Relaxed structures: Pm-3m KMgF3(100) on P4/nmm NdOBr(001)

1 cell of KMgF3(100) on 1 of NdOBr(001), with [001] along [100]; the film is strained by +2.5% and +2.5% in the plane and −1.1% along its normal. The learned potential PET-MAD placed the film on the substrate, for up to three pairs of terminations. DFT then relaxed up to 6 Å on each side of the interface, with the rest of the substrate held and the rest of the film rigid, and the same atoms of each slab alone.

The interface (6 Br, 15 F, 5 K, 5 Mg, 6 Nd and 6 O atoms), relaxed in r2SCAN+rVV10:
43
Lattice="4.0469 0 0 0 4.0469 0 0 0 56" pbc="T T F"
Br 2.022 0.003 7.439
Nd 0.001 2.024 9.066
O 0.004 0.002 10.304
O 2.028 2.025 10.302
Nd 2.025 0.002 11.545
Br 0 2.023 13.079
Br 2.023 0 15.19
Nd 0 2.023 16.705
O 0 0 17.885
O 2.023 2.023 17.885
Nd 2.023 0 19.065
Br 0 2.023 20.579
Br 2.023 0 22.691
Nd 0.001 2.021 24.214
O 2.025 2.021 25.398
O 0.001 4.044 25.398
Nd 2.025 4.044 26.577
Br 0.001 2.018 28.126
F 2.026 2.005 30.881
F 0.002 4.028 30.883
Mg 0.002 2.005 30.966
K 2.027 4.027 32.828
F 0.002 2.003 32.893
Mg 0.003 2.001 34.85
F 2.026 2.001 34.844
F 0.002 4.025 34.844
F 0.003 2.001 36.806
K 2.026 4.024 36.806
Mg 0.003 2.001 38.76
F 2.026 2.001 38.76
F 0.003 4.024 38.76
F 0.003 2.001 40.713
K 2.026 4.024 40.713
Mg 0.003 2.001 42.666
F 2.026 2.001 42.666
F 0.003 4.024 42.666
F 0.001 2.001 44.628
K 2.023 4.02 44.609
Mg 0 2.001 46.598
F 2.026 2.001 46.578
F 0.003 4.024 46.578
K 2.026 4.023 48.444
F 0 2.002 48.55

The strained slab of Pm-3m KMgF3(100) alone (15 F, 5 K and 5 Mg atoms), relaxed in r2SCAN+rVV10:
25
Lattice="4.0469 0 0 0 4.0469 0 0 0 30.72" pbc="T T F"
F 2.024 1.995 6.521
F 4.045 4.018 6.519
Mg 0.001 1.995 6.624
F 0.002 1.995 8.543
K 2.026 4.018 8.48
Mg 0.004 1.995 10.501
F 2.026 1.994 10.493
F 0.002 4.018 10.494
F 0.004 1.994 12.457
K 2.028 4.018 12.457
Mg 0.004 1.994 14.411
F 2.028 1.994 14.411
F 0.004 4.018 14.411
F 0.004 1.994 16.364
K 2.028 4.018 16.364
Mg 0.004 1.994 18.317
F 2.028 1.994 18.317
F 0.004 4.018 18.317
F 0.003 1.995 20.279
K 2.025 4.014 20.26
Mg 0.002 1.994 22.249
F 2.027 1.994 22.229
F 0.004 4.018 22.229
K 2.028 4.017 24.095
F 0.002 1.996 24.201

The interface (6 Br, 15 F, 5 K, 5 Mg, 6 Nd and 6 O atoms), relaxed in r2SCAN+rVV10:
43
Lattice="4.0469 0 0 0 4.0469 0 0 0 56" pbc="T T F"
Br 2.022 0.003 7.223
Nd 0.001 2.024 8.851
O 0.004 0.002 10.089
O 2.028 2.025 10.087
Nd 2.025 0.002 11.329
Br 0 2.023 12.863
Br 2.023 0 14.975
Nd 0 2.023 16.489
O 0 0 17.669
O 2.023 2.023 17.669
Nd 2.023 0 18.849
Br 0 2.023 20.364
Br 2.023 0 22.476
Nd 0.002 2.026 24.001
O 0.003 0.002 25.185
O 2.026 2.026 25.185
Nd 2.026 0.002 26.362
Br 0.002 2.025 27.944
F 2.339 0.309 31.075
K 0.331 2.348 31.222
Mg 2.348 0.317 33.028
F 0.324 0.319 33.066
F 2.35 2.34 33.066
F 2.348 0.317 35.005
K 0.324 2.34 35.023
F 0.325 0.318 36.965
Mg 2.349 0.318 36.965
F 2.349 2.341 36.965
F 2.349 0.318 38.919
K 0.325 2.341 38.919
F 0.325 0.318 40.872
Mg 2.349 0.318 40.872
F 2.349 2.341 40.872
F 2.349 0.318 42.825
K 0.325 2.341 42.825
F 0.324 0.316 44.791
Mg 2.35 0.32 44.781
F 2.344 2.342 44.789
F 2.347 0.318 46.739
K 0.321 2.34 46.798
Mg 2.345 0.318 48.66
F 0.32 0.317 48.76
F 2.342 2.342 48.764

The strained slab of Pm-3m KMgF3(100) alone (15 F, 5 K and 5 Mg atoms), relaxed in r2SCAN+rVV10:
25
Lattice="4.0469 0 0 0 4.0469 0 0 0 30.72" pbc="T T F"
F 2.353 0.322 6.519
K 0.331 2.344 6.627
F 0.331 0.321 8.498
Mg 2.354 0.322 8.467
F 2.354 2.345 8.498
F 2.354 0.322 10.441
K 0.332 2.344 10.46
F 0.332 0.322 12.403
Mg 2.356 0.322 12.403
F 2.356 2.345 12.403
F 2.356 0.322 14.356
K 0.332 2.345 14.356
F 0.332 0.322 16.31
Mg 2.356 0.322 16.31
F 2.356 2.345 16.31
F 2.356 0.322 18.263
K 0.332 2.345 18.263
F 0.332 0.32 20.229
Mg 2.357 0.324 20.218
F 2.351 2.346 20.227
F 2.354 0.322 22.176
K 0.329 2.344 22.235
Mg 2.352 0.322 24.097
F 0.327 0.32 24.198
F 2.349 2.346 24.202
